Relaxed point defects in YNbSe2O8 (Cmce)

Each is one defect in a periodic cell, named by the atoms that it adds and removes. Nearby atoms may have rearranged, and its site needn't be the most stable one. Unless it was free, the lattice is the bulk crystal's, which may come from another functional.

V in place of one Nb atom (Nb15O128Se32VY16, charge +2), loosely relaxed in r2SCAN:
192
Lattice="7.5825 -7.9638 0 -7.5825 -7.9638 0 0 0 -21.5733" pbc="T T T"
O 1.336 -9.941 -20.454
O -5.113 -5.95 -20.453
O 1.328 -1.964 -20.477
O -1.36 -9.965 -20.396
O -2.426 -5.97 -20.417
O 2.443 -5.957 -20.425
O 5.14 -5.969 -20.434
O -1.351 -1.98 -20.413
O 0.043 -15.367 -20.293
O -3.812 -11.406 -20.28
O 3.794 -11.385 -20.348
O -0.007 -7.417 -20.337
O 0.015 -12.08 -20.203
O -3.793 -8.091 -20.209
O 3.788 -8.088 -20.19
O 0.017 -4.098 -20.182
Se 0.017 -10.495 -19.509
Se -3.789 -6.503 -19.519
Se 3.792 -6.494 -19.514
Se 0.018 -2.498 -19.511
Se 3.817 -10.732 -18.788
Se -0.042 -6.768 -18.777
Se 0.043 -14.699 -18.733
Se -3.678 -10.692 -18.748
O 2.464 -11.622 -18.154
O -2.457 -3.712 -18.165
O -2.51 -11.799 -18.114
O -1.349 -7.719 -18.147
O 1.288 -7.686 -18.134
O 6.324 -7.708 -18.118
O -6.175 -7.582 -18.086
O 2.429 -3.346 -18.039
O 3.789 -7.796 -16.759
O -0.002 -11.749 -16.667
O -3.938 -7.904 -16.662
O 0.021 -3.777 -16.684
O 1.903 -13.729 -16.218
Nb 1.892 -11.801 -16.19
O -1.911 -9.778 -16.248
O 1.891 -9.756 -16.187
O 5.736 -9.772 -16.163
Nb -1.812 -7.966 -16.151
Nb 5.61 -7.966 -16.226
Nb 1.902 -7.92 -16.198
V -5.516 -7.529 -16.237
O -1.975 -5.824 -16.23
O 1.926 -5.793 -16.243
Nb -1.9 -3.991 -16.199
Nb 1.891 -3.996 -16.185
O -1.811 -13.796 -16.08
Nb -1.9 -11.956 -16.143
O -6.588 -8.957 -15.855
O -3.811 -11.696 -15.672
O 3.789 -11.733 -15.691
O 0.104 -15.784 -15.604
O 0.002 -7.778 -15.646
O -2.488 -7.738 -14.253
O 2.476 -7.652 -14.255
O -5.108 -7.504 -14.307
O 1.372 -3.529 -14.277
O -1.329 -11.647 -14.193
O 1.335 -11.638 -14.218
O 5.099 -7.765 -14.235
O -1.291 -3.791 -14.236
Se 0.001 -10.731 -13.571
Se 3.831 -6.775 -13.598
Se -3.746 -6.715 -13.61
Se -0.051 -2.761 -13.61
Se 0.017 -14.469 -12.855
Se -3.789 -10.472 -12.851
Se 3.787 -10.497 -12.851
Se 0.013 -6.508 -12.85
O 0.012 -8.098 -12.165
O -3.795 -4.119 -12.157
O 3.79 -4.106 -12.176
O 0.017 -0.132 -12.171
O -3.803 -7.419 -12.067
O 0.021 -3.449 -12.063
O -1.352 -13.944 -11.955
O 0.013 -11.399 -12.017
O 5.151 -9.964 -11.95
O 3.792 -7.43 -12.04
O 1.337 -13.923 -11.907
O -2.435 -9.951 -11.931
O -5.119 -9.938 -11.911
O 2.456 -9.948 -11.918
O -1.346 -5.979 -11.944
O 1.352 -5.966 -11.929
Y -1.867 -11.977 -10.733
Y 1.877 -11.968 -10.703
Y -5.654 -7.98 -10.725
Y -1.923 -7.994 -10.732
Y 1.925 -7.988 -10.712
Y 5.67 -7.996 -10.732
Y -1.861 -4.011 -10.732
Y 1.879 -3.996 -10.728
O -1.326 -10.013 -9.586
O 1.33 -10.007 -9.574
O -5.11 -6.024 -9.576
O -2.458 -6.03 -9.597
O 2.467 -6.025 -9.583
O 5.119 -6.032 -9.596
O -1.318 -2.049 -9.598
O 1.334 -2.041 -9.583
O -0.002 -12.609 -9.537
O -3.785 -8.615 -9.54
O 3.8 -8.629 -9.543
O 0.008 -4.64 -9.547
O 0.001 -15.843 -9.341
O -3.783 -11.863 -9.342
O 3.808 -11.862 -9.331
O -0.004 -7.881 -9.341
Se -0.004 -9.468 -8.632
Se -3.776 -5.489 -8.633
Se 3.798 -5.487 -8.639
Se 0.002 -1.504 -8.638
Se 0 -13.149 -7.91
Se -3.788 -9.164 -7.915
Se 3.797 -9.165 -7.914
Se 0.011 -5.186 -7.921
O -1.33 -12.186 -7.389
O 1.33 -12.183 -7.392
O -5.117 -8.202 -7.391
O -2.457 -8.204 -7.389
O 2.466 -8.2 -7.397
O 5.126 -8.2 -7.397
O -1.327 -4.234 -7.399
O 1.333 -4.215 -7.395
O 0.002 -8.145 -5.892
O -3.789 -4.163 -5.897
O 3.794 -4.164 -5.893
O 0.004 -0.18 -5.896
Nb -1.893 -11.938 -5.39
Nb 1.899 -11.935 -5.393
O -1.893 -10.115 -5.39
O 1.898 -10.111 -5.392
Nb -5.686 -7.953 -5.394
Nb -1.895 -7.956 -5.39
Nb 1.897 -7.953 -5.398
Nb 5.689 -7.955 -5.396
O -5.682 -6.13 -5.391
O -1.895 -6.132 -5.387
O 1.899 -6.13 -5.4
O 5.692 -6.132 -5.392
Nb -1.891 -3.973 -5.401
Nb 1.899 -3.971 -5.394
O -1.892 -2.15 -5.407
O 1.9 -2.148 -5.39
O 0.003 -12.126 -4.89
O -3.789 -8.146 -4.889
O 3.794 -8.144 -4.897
O 0.003 -4.163 -4.896
O -2.458 -12.191 -3.389
O 2.469 -12.179 -3.395
O -6.253 -8.199 -3.396
O -1.33 -8.211 -3.391
O 1.333 -8.191 -3.394
O 6.249 -8.211 -3.398
O -2.452 -4.213 -3.4
O 2.463 -4.222 -3.393
Se 0.01 -9.165 -2.877
Se -3.781 -5.177 -2.878
Se 3.791 -5.184 -2.864
Se 0.002 -1.199 -2.87
Se -0.005 -13.446 -2.155
Se -3.782 -9.472 -2.158
Se 3.812 -9.458 -2.151
Se 0.004 -5.483 -2.151
O -0.007 -11.856 -1.455
O -3.78 -7.88 -1.465
O 3.811 -7.874 -1.438
O 0.003 -3.896 -1.445
O -3.777 -4.637 -1.251
O -1.32 -13.989 -1.19
O 1.333 -13.98 -1.216
O -5.117 -10.003 -1.217
O -2.468 -10.012 -1.186
O 2.474 -9.999 -1.215
O 5.132 -10.004 -1.195
O 0.004 -8.63 -1.247
O -1.322 -6.027 -1.202
O 1.333 -6.022 -1.203
O 3.793 -4.634 -1.239
O 0.001 -0.644 -1.248
Y -1.92 -11.973 -0.055
Y 1.927 -11.96 -0.086
Y -5.706 -7.974 -0.079
Y -1.868 -7.994 -0.072
Y 1.876 -7.981 -0.074
Y -1.91 -4.004 -0.056
Y 1.923 -3.988 -0.06
Y 5.73 -7.986 -0.041

V in place of one Nb atom (Nb15O128Se32VY16, charge -2, atomic moments summing to 1.9 μB), loosely relaxed in r2SCAN:
192
Lattice="7.5825 -7.9638 0 -7.5825 -7.9638 0 0 0 -21.5733" pbc="T T T"
Y -1.924 -11.944 -21.559
Y 1.935 -11.942 -21.558
Y -5.719 -7.959 -21.552
Y -1.857 -7.957 -21.555
Y 1.872 -7.956 -21.553
Y 1.932 -3.981 -21.56
Y 5.739 -7.955 -21.528
Y -1.925 -3.977 -21.549
O -1.328 -9.929 -20.388
O 1.336 -9.928 -20.387
O -5.113 -5.946 -20.394
O -2.46 -5.944 -20.387
O 2.466 -5.943 -20.383
O 5.12 -5.942 -20.403
O -1.321 -1.966 -20.393
O 1.336 -1.972 -20.411
O 0.025 -15.323 -20.308
O -3.791 -11.316 -20.341
O 3.793 -11.315 -20.335
O 0.008 -7.331 -20.343
O 0.004 -12.057 -20.153
O -3.785 -8.078 -20.154
O 3.797 -8.074 -20.142
O 0.007 -4.094 -20.145
Se 0.013 -2.503 -19.451
Se 0.004 -10.474 -19.448
Se -3.791 -6.495 -19.445
Se 3.802 -6.487 -19.442
Se 0.057 -14.806 -18.658
Se -3.782 -10.757 -18.721
Se 3.777 -10.775 -18.708
Se 0.003 -6.797 -18.711
O -2.478 -11.753 -18.195
O 2.468 -11.769 -18.192
O -6.214 -7.806 -18.153
O 1.337 -7.754 -18.197
O -1.341 -7.745 -18.214
O 6.222 -7.732 -18.189
O -2.447 -3.73 -18.187
O 2.441 -3.708 -18.19
O -0.011 -11.831 -16.676
O 3.773 -7.8 -16.671
O 0.013 -3.744 -16.673
O -3.791 -7.791 -16.595
O 1.893 -13.862 -16.186
Nb 1.895 -12.054 -16.183
Nb -1.898 -11.957 -16.188
O -1.875 -9.818 -16.238
O 1.89 -9.849 -16.179
O -5.689 -9.696 -16.181
V -5.68 -8.021 -16.182
Nb -1.953 -7.983 -16.206
Nb 1.899 -8.023 -16.183
Nb 5.754 -7.981 -16.156
O -1.839 -5.817 -16.235
O 1.894 -5.789 -16.183
Nb -1.896 -3.992 -16.175
Nb 1.894 -3.975 -16.181
O -1.963 -13.782 -16.126
O 5.662 -9.816 -16.131
O 0 -15.755 -15.765
O 3.797 -11.828 -15.687
O -3.808 -11.706 -15.689
O 0.012 -7.795 -15.695
O 1.32 -11.775 -14.172
O -1.347 -11.693 -14.176
O -5.155 -7.804 -14.213
O 2.453 -7.752 -14.166
O -2.428 -7.74 -14.171
O 5.129 -7.747 -14.151
O -1.317 -3.787 -14.167
O 1.345 -3.713 -14.173
Se 0.015 -10.777 -13.656
Se -3.841 -6.845 -13.705
Se 3.788 -6.796 -13.651
Se -0.011 -2.794 -13.64
Se 0.002 -14.459 -12.916
Se -3.803 -10.468 -12.911
Se 3.788 -10.475 -12.913
Se -0.011 -6.488 -12.919
O -0.006 -8.076 -12.218
O -3.795 -4.094 -12.208
O 3.785 -4.096 -12.218
O -0.005 -0.116 -12.208
O -3.816 -7.362 -12.054
O -1.331 -13.908 -11.975
O 1.323 -13.911 -11.965
O -0.002 -11.317 -12.028
O -5.127 -9.937 -11.951
O -2.47 -9.932 -11.966
O 2.455 -9.928 -11.975
O 5.119 -9.929 -11.972
O 3.783 -7.332 -12.02
O -1.329 -5.943 -11.958
O 1.325 -5.944 -11.978
O -0.002 -3.354 -12.02
Y -1.867 -11.941 -10.812
Y 1.856 -11.942 -10.802
Y -5.654 -7.959 -10.81
Y -1.948 -7.955 -10.832
Y 1.92 -7.956 -10.808
Y 5.648 -7.957 -10.806
Y -1.866 -3.981 -10.8
Y 1.859 -3.981 -10.802
O -0.006 -12.541 -9.561
O -1.342 -9.97 -9.64
O 1.324 -9.968 -9.636
O -3.794 -8.555 -9.561
O 3.786 -8.565 -9.563
O -5.131 -5.988 -9.629
O -2.468 -5.991 -9.636
O 2.455 -5.992 -9.629
O 5.122 -5.991 -9.633
O -0.002 -4.585 -9.559
O -1.337 -2.009 -9.633
O 1.33 -2.009 -9.626
O -0.006 -15.807 -9.394
O -3.794 -11.827 -9.395
O 3.786 -11.824 -9.391
O -0.012 -7.839 -9.403
Se -0.013 -9.423 -8.701
Se -3.796 -5.447 -8.691
Se 3.79 -5.448 -8.692
Se -0.004 -1.464 -8.691
Se -0.004 -13.113 -7.946
Se -3.791 -9.132 -7.948
Se 3.788 -9.136 -7.947
Se 0 -5.156 -7.944
O -1.337 -12.169 -7.403
O 1.332 -12.171 -7.405
O -5.124 -8.187 -7.403
O -2.457 -8.19 -7.402
O 2.457 -8.189 -7.404
O 5.122 -8.189 -7.406
O -1.335 -4.213 -7.404
O 1.334 -4.21 -7.403
O 0.001 -8.148 -5.888
O -3.791 -4.167 -5.889
O 3.791 -4.167 -5.89
O -0.001 -0.184 -5.893
Nb -1.895 -11.935 -5.392
Nb 1.896 -11.935 -5.393
O -1.897 -10.108 -5.387
O 1.898 -10.108 -5.392
Nb -5.686 -7.953 -5.392
Nb -1.895 -7.954 -5.391
Nb 1.895 -7.955 -5.394
Nb 5.687 -7.955 -5.396
O -5.689 -6.126 -5.393
O -1.894 -6.127 -5.389
O 1.895 -6.127 -5.393
O 5.687 -6.128 -5.395
Nb -1.897 -3.972 -5.394
Nb 1.896 -3.972 -5.392
O -1.896 -2.145 -5.397
O 1.898 -2.145 -5.393
O -0.001 -12.128 -4.896
O -3.792 -8.144 -4.893
O 3.793 -8.146 -4.896
O 0.001 -4.164 -4.895
O -2.455 -12.178 -3.382
O 2.457 -12.173 -3.381
O -6.251 -8.19 -3.384
O -1.331 -8.192 -3.379
O 1.338 -8.189 -3.381
O 6.247 -8.192 -3.385
O -2.454 -4.207 -3.382
O 2.458 -4.211 -3.382
Se 0.005 -9.135 -2.84
Se -3.788 -5.151 -2.84
Se 3.792 -5.157 -2.841
Se -0.001 -1.17 -2.839
Se 0.006 -13.412 -2.095
Se -3.786 -9.429 -2.096
Se 3.805 -9.424 -2.087
Se 0.001 -5.449 -2.095
O 0.006 -11.825 -1.396
O -3.785 -7.844 -1.394
O 3.804 -7.84 -1.384
O 0.003 -3.864 -1.392
O -1.322 -13.955 -1.151
O 1.341 -13.953 -1.158
O -5.121 -9.974 -1.162
O -2.454 -9.974 -1.154
O 2.468 -9.969 -1.151
O 0.007 -8.566 -1.224
O -1.33 -5.991 -1.155
O 1.337 -5.993 -1.158
O -3.785 -4.579 -1.225
O 3.794 -4.586 -1.226
O 0.002 -0.593 -1.226
O 5.135 -9.971 -1.148

V in place of one Nb atom (Nb15O128Se32VY16, charge -1, atomic moments summing to 0.9 μB), loosely relaxed in r2SCAN:
192
Lattice="7.5825 -7.9638 0 -7.5825 -7.9638 0 0 0 -21.5733" pbc="T T T"
Y -1.918 -11.942 -21.54
Y 1.934 -11.939 -21.542
Y -5.713 -7.955 -21.532
Y -1.854 -7.952 -21.526
Y 5.743 -7.951 -21.509
Y 1.879 -7.95 -21.529
Y -1.918 -3.973 -21.524
Y 1.936 -3.977 -21.534
O -1.326 -9.924 -20.362
O 1.339 -9.921 -20.372
O -5.113 -5.94 -20.379
O -2.462 -5.935 -20.374
O 2.472 -5.936 -20.361
O 5.122 -5.938 -20.396
O -1.318 -1.961 -20.375
O 1.337 -1.966 -20.405
O 0.028 -15.32 -20.296
O -3.785 -11.308 -20.327
O 3.789 -11.305 -20.323
O 0.014 -7.313 -20.338
O 0.009 -12.051 -20.14
O -3.783 -8.072 -20.137
O 3.804 -8.07 -20.126
O 0.01 -4.086 -20.123
Se 0.011 -10.469 -19.429
Se -3.791 -6.488 -19.428
Se 3.812 -6.482 -19.425
Se 0.02 -2.49 -19.435
Se -3.763 -10.76 -18.704
Se 3.769 -10.762 -18.699
Se 0.008 -6.791 -18.701
Se 0.066 -14.794 -18.649
O -2.493 -11.802 -18.183
O 2.467 -11.764 -18.174
O 1.332 -7.766 -18.192
O -1.345 -7.736 -18.221
O 6.221 -7.705 -18.174
O -2.46 -3.726 -18.179
O 2.439 -3.684 -18.177
O -6.213 -7.804 -18.143
O -0.012 -11.836 -16.688
O 3.759 -7.801 -16.667
O 0.005 -3.738 -16.674
O -3.801 -7.769 -16.586
O -1.916 -9.825 -16.295
O -1.84 -5.811 -16.254
O 1.87 -13.859 -16.187
Nb 1.924 -12.057 -16.168
Nb -1.87 -11.96 -16.189
O 1.88 -9.856 -16.158
O -5.683 -9.697 -16.177
V -5.668 -8.028 -16.178
Nb -1.951 -7.987 -16.216
Nb 1.903 -8.029 -16.182
O 1.87 -5.789 -16.2
Nb -1.865 -3.99 -16.194
Nb 1.92 -3.978 -16.174
O -1.964 -13.782 -16.083
O 5.637 -9.816 -16.134
Nb 5.762 -7.981 -16.149
O 0 -15.774 -15.756
O 3.791 -11.847 -15.671
O -3.809 -11.731 -15.677
O -0.007 -7.811 -15.699
O 1.307 -11.792 -14.181
O -1.345 -11.645 -14.191
O -5.157 -7.796 -14.22
O 5.117 -7.762 -14.15
O -2.422 -7.748 -14.179
O 2.44 -7.729 -14.171
O -1.321 -3.792 -14.18
O 1.336 -3.707 -14.185
Se 0.032 -10.758 -13.66
Se -3.832 -6.844 -13.72
Se 3.789 -6.788 -13.662
Se -0.021 -2.788 -13.656
Se 0.004 -14.448 -12.935
Se -3.803 -10.457 -12.927
Se 3.788 -10.467 -12.932
Se -0.017 -6.482 -12.935
O -0.01 -8.069 -12.232
O -3.798 -4.086 -12.224
O 3.784 -4.087 -12.237
O -0.008 -0.105 -12.227
O -3.815 -7.355 -12.067
O -1.332 -13.897 -11.998
O 1.319 -13.902 -11.975
O -0.003 -11.305 -12.037
O -5.13 -9.931 -11.969
O -2.476 -9.925 -11.973
O 2.45 -9.921 -12
O 5.115 -9.922 -11.986
O 3.778 -7.316 -12.027
O -1.333 -5.936 -11.972
O 1.318 -5.935 -11.993
O -0.008 -3.343 -12.036
Y -1.872 -11.935 -10.832
Y 1.859 -11.937 -10.821
Y -5.657 -7.955 -10.835
Y -1.949 -7.949 -10.85
Y 1.915 -7.949 -10.833
Y 5.647 -7.949 -10.833
Y -1.872 -3.977 -10.82
Y 1.858 -3.975 -10.828
O 1.325 -9.963 -9.652
O -0.008 -12.525 -9.56
O -1.348 -9.966 -9.648
O -3.797 -8.541 -9.559
O 3.783 -8.546 -9.565
O -5.138 -5.986 -9.641
O -2.467 -5.987 -9.646
O 2.446 -5.988 -9.642
O 5.121 -5.986 -9.647
O -0.005 -4.567 -9.56
O -1.346 -2.004 -9.647
O 1.327 -2.005 -9.641
O -0.009 -15.803 -9.41
O -3.798 -11.824 -9.41
O 3.783 -11.822 -9.402
O -0.014 -7.835 -9.415
Se -0.013 -9.42 -8.717
Se -3.801 -5.448 -8.708
Se 3.785 -5.446 -8.711
Se -0.01 -1.462 -8.71
Se -0.004 -13.121 -7.959
Se -3.792 -9.141 -7.961
Se 3.786 -9.14 -7.963
Se 0.001 -5.164 -7.96
O -1.331 -12.181 -7.389
O 1.327 -12.183 -7.391
O -5.12 -8.202 -7.389
O -2.464 -8.204 -7.386
O 2.458 -8.201 -7.392
O 5.116 -8.2 -7.394
O -1.331 -4.228 -7.39
O 1.328 -4.222 -7.391
O -0.001 -8.159 -5.893
O -3.791 -4.178 -5.896
O 3.792 -4.177 -5.895
O 0 -0.195 -5.898
Nb -1.892 -11.951 -5.39
Nb 1.9 -11.95 -5.394
O -1.897 -10.126 -5.386
O 1.898 -10.126 -5.392
Nb -5.69 -7.968 -5.395
Nb -1.899 -7.969 -5.387
Nb 1.892 -7.968 -5.395
Nb 5.684 -7.97 -5.395
O -5.69 -6.143 -5.394
O -1.895 -6.145 -5.387
O 1.893 -6.144 -5.394
O 5.689 -6.145 -5.394
Nb -1.891 -3.987 -5.393
Nb 1.9 -3.987 -5.394
O -1.898 -2.163 -5.401
O 1.898 -2.162 -5.393
O 0.001 -12.138 -4.888
O -3.792 -8.154 -4.886
O 3.791 -8.155 -4.891
O 0.001 -4.172 -4.889
O -2.458 -12.194 -3.394
O 2.465 -12.189 -3.394
O -6.253 -8.203 -3.398
O -1.326 -8.206 -3.39
O 1.334 -8.202 -3.395
O 6.253 -8.21 -3.398
O -2.457 -4.218 -3.396
O 2.464 -4.226 -3.396
Se 0.007 -9.143 -2.823
Se -3.783 -5.161 -2.826
Se 3.793 -5.168 -2.827
Se 0.002 -1.181 -2.827
Se 0.01 -13.414 -2.081
Se -3.776 -9.428 -2.077
Se 3.811 -9.423 -2.069
Se 0.008 -5.448 -2.076
O 0.01 -11.825 -1.386
O -3.777 -7.842 -1.379
O 3.809 -7.838 -1.37
O 0.008 -3.862 -1.376
O -5.116 -9.971 -1.151
O 0.01 -8.55 -1.221
O -3.781 -4.564 -1.225
O 3.797 -4.572 -1.227
O 0.006 -0.581 -1.228
O -1.322 -13.954 -1.142
O 1.349 -13.952 -1.148
O -2.442 -9.971 -1.137
O 2.469 -9.965 -1.139
O 5.142 -9.969 -1.133
O -1.328 -5.988 -1.141
O 1.347 -5.99 -1.144

V in place of one Nb atom (Nb15O128Se32VY16, charge +1, atomic moments summing to 0.9 μB), loosely relaxed in r2SCAN:
192
Lattice="7.5825 -7.9638 0 -7.5825 -7.9638 0 0 0 -21.5733" pbc="T T T"
O 1.329 -1.965 -20.461
O -1.354 -9.949 -20.383
O 1.333 -9.933 -20.425
O -2.439 -5.959 -20.397
O 5.123 -5.953 -20.437
O -5.113 -5.948 -20.423
O 2.443 -5.948 -20.387
O -1.338 -1.973 -20.398
O 0.033 -15.35 -20.311
O -3.803 -11.377 -20.285
O 3.793 -11.355 -20.343
O -0.007 -7.391 -20.332
O 0.008 -12.07 -20.185
O -3.788 -8.085 -20.192
O 3.792 -8.08 -20.167
O 0.018 -4.093 -20.157
Se 0.01 -10.488 -19.484
Se -3.79 -6.502 -19.485
Se 3.802 -6.487 -19.486
Se 0.023 -2.493 -19.483
Se 3.794 -10.748 -18.756
Se 0.08 -14.747 -18.711
Se -3.692 -10.695 -18.731
Se -0.026 -6.79 -18.744
O 2.458 -11.679 -18.171
O -1.35 -7.731 -18.153
O -2.46 -3.721 -18.169
O -2.507 -11.794 -18.122
O -6.21 -7.723 -18.121
O 1.294 -7.743 -18.147
O 6.272 -7.683 -18.15
O 2.42 -3.398 -18.069
O 3.78 -7.834 -16.752
O -0.027 -11.773 -16.67
O -3.882 -7.933 -16.673
O 0.015 -3.819 -16.698
O 1.944 -5.818 -16.254
O 1.883 -13.763 -16.21
Nb 1.868 -11.913 -16.198
O -1.879 -9.797 -16.217
O 1.865 -9.799 -16.167
O 5.734 -9.79 -16.169
Nb 1.89 -7.978 -16.19
Nb 5.626 -7.982 -16.238
V -5.504 -7.644 -16.214
O -1.968 -5.832 -16.223
Nb -1.927 -4.001 -16.187
Nb 1.868 -4.025 -16.199
Nb -1.916 -11.967 -16.135
Nb -1.85 -7.98 -16.146
O -1.847 -13.809 -16.048
O 0.922 -1.116 -15.774
O 0.089 -15.832 -15.665
O -3.825 -11.679 -15.691
O 3.786 -11.74 -15.697
O -0.002 -7.767 -15.663
O 1.367 -3.582 -14.27
O -1.345 -11.655 -14.177
O 1.316 -11.711 -14.203
O 5.09 -7.793 -14.225
O -2.454 -7.731 -14.221
O 2.46 -7.681 -14.237
O -5.088 -7.634 -14.249
O -1.291 -3.778 -14.231
Se 0.014 -10.748 -13.605
Se 3.823 -6.792 -13.628
Se -3.775 -6.749 -13.623
Se -0.03 -2.754 -13.633
Se 0.02 -14.464 -12.891
Se -3.787 -10.461 -12.88
Se 3.797 -10.482 -12.879
Se 0.009 -6.494 -12.875
O 0.012 -8.084 -12.188
O -3.786 -4.103 -12.181
O 3.793 -4.094 -12.2
O 0.015 -0.12 -12.189
O 0.024 -3.422 -12.065
O -1.34 -13.926 -11.982
O 0.011 -11.355 -12.018
O 2.46 -9.934 -11.952
O 5.146 -9.943 -11.96
O -3.784 -7.381 -12.037
O 3.793 -7.396 -12.041
O 1.352 -5.953 -11.955
O 1.337 -13.912 -11.939
O -5.119 -9.929 -11.938
O -2.445 -9.934 -11.944
O -1.33 -5.958 -11.946
Y -1.862 -11.958 -10.773
Y -5.645 -7.966 -10.766
Y -1.922 -7.974 -10.764
Y 1.931 -7.972 -10.753
Y 5.671 -7.975 -10.767
Y -1.852 -3.991 -10.768
Y 1.877 -3.982 -10.769
Y 1.878 -11.955 -10.749
O -1.324 -9.993 -9.606
O 1.338 -9.99 -9.604
O 3.802 -8.595 -9.552
O -5.109 -6.003 -9.602
O -2.448 -6.007 -9.609
O 2.467 -6.007 -9.608
O 5.126 -6.01 -9.622
O 0.012 -4.604 -9.551
O -1.316 -2.026 -9.618
O 1.34 -2.022 -9.607
O 0.003 -12.576 -9.548
O -3.782 -8.586 -9.545
O 0.007 -15.822 -9.366
O -3.78 -11.843 -9.371
O 3.808 -11.84 -9.364
O 0.004 -7.863 -9.366
Se 0.004 -9.449 -8.661
Se -3.775 -5.464 -8.662
Se 3.801 -5.466 -8.67
Se 0.008 -1.482 -8.666
Se 0.006 -13.139 -7.93
Se -3.784 -9.156 -7.931
Se 3.8 -9.157 -7.934
Se 0.014 -5.174 -7.936
O -1.327 -12.189 -7.391
O 1.333 -12.179 -7.392
O -5.115 -8.204 -7.391
O -2.455 -8.203 -7.388
O 2.468 -8.203 -7.398
O 5.128 -8.2 -7.397
O -1.323 -4.23 -7.395
O 1.336 -4.213 -7.393
O 0.004 -8.147 -5.895
O -3.786 -4.164 -5.898
O 3.797 -4.165 -5.895
O 0.006 -0.181 -5.9
Nb -1.89 -11.943 -5.393
Nb 1.902 -11.94 -5.393
O -1.886 -10.12 -5.391
O 1.896 -10.117 -5.39
Nb -5.688 -7.958 -5.397
Nb -1.897 -7.961 -5.389
Nb 1.895 -7.958 -5.401
Nb 5.687 -7.961 -5.396
O -5.676 -6.135 -5.393
O -1.896 -6.137 -5.386
O 1.904 -6.135 -5.402
O 5.689 -6.137 -5.391
Nb -1.888 -3.978 -5.398
Nb 1.902 -3.977 -5.394
O -1.884 -2.155 -5.404
O 1.899 -2.154 -5.389
O 0.006 -12.136 -4.893
O -3.787 -8.154 -4.892
O 3.796 -8.154 -4.9
O 0.006 -4.171 -4.895
O -2.457 -12.188 -3.393
O 2.471 -12.18 -3.396
O -6.252 -8.199 -3.4
O -1.326 -8.21 -3.392
O 1.335 -8.19 -3.397
O 6.253 -8.211 -3.401
O -2.451 -4.214 -3.399
O 2.465 -4.229 -3.396
Se 0.013 -9.156 -2.859
Se -3.779 -5.17 -2.858
Se 3.795 -5.179 -2.852
Se 0.004 -1.192 -2.857
Se 0.001 -13.431 -2.131
Se -3.781 -9.456 -2.135
Se 3.811 -9.443 -2.119
Se 0.006 -5.467 -2.121
O 0 -11.842 -1.431
O -3.78 -7.865 -1.441
O 3.808 -7.859 -1.41
O 0.005 -3.88 -1.417
O -1.321 -13.974 -1.179
O 1.339 -13.966 -1.193
O -5.116 -9.991 -1.197
O -2.461 -9.996 -1.17
O 2.471 -9.985 -1.187
O 5.135 -9.989 -1.171
O 0.007 -8.597 -1.24
O -1.324 -6.01 -1.177
O 1.335 -6.008 -1.174
O -3.777 -4.607 -1.241
O 3.793 -4.608 -1.237
O 0.003 -0.619 -1.245
Y -1.92 -11.959 -0.029
Y 1.93 -11.952 -0.044
Y -5.71 -7.967 -0.039
Y -1.866 -7.978 -0.037
Y 1.876 -7.97 -0.03
Y 5.737 -7.973 -0.003
Y -1.912 -3.99 -0.013
Y 1.928 -3.981 -0.023
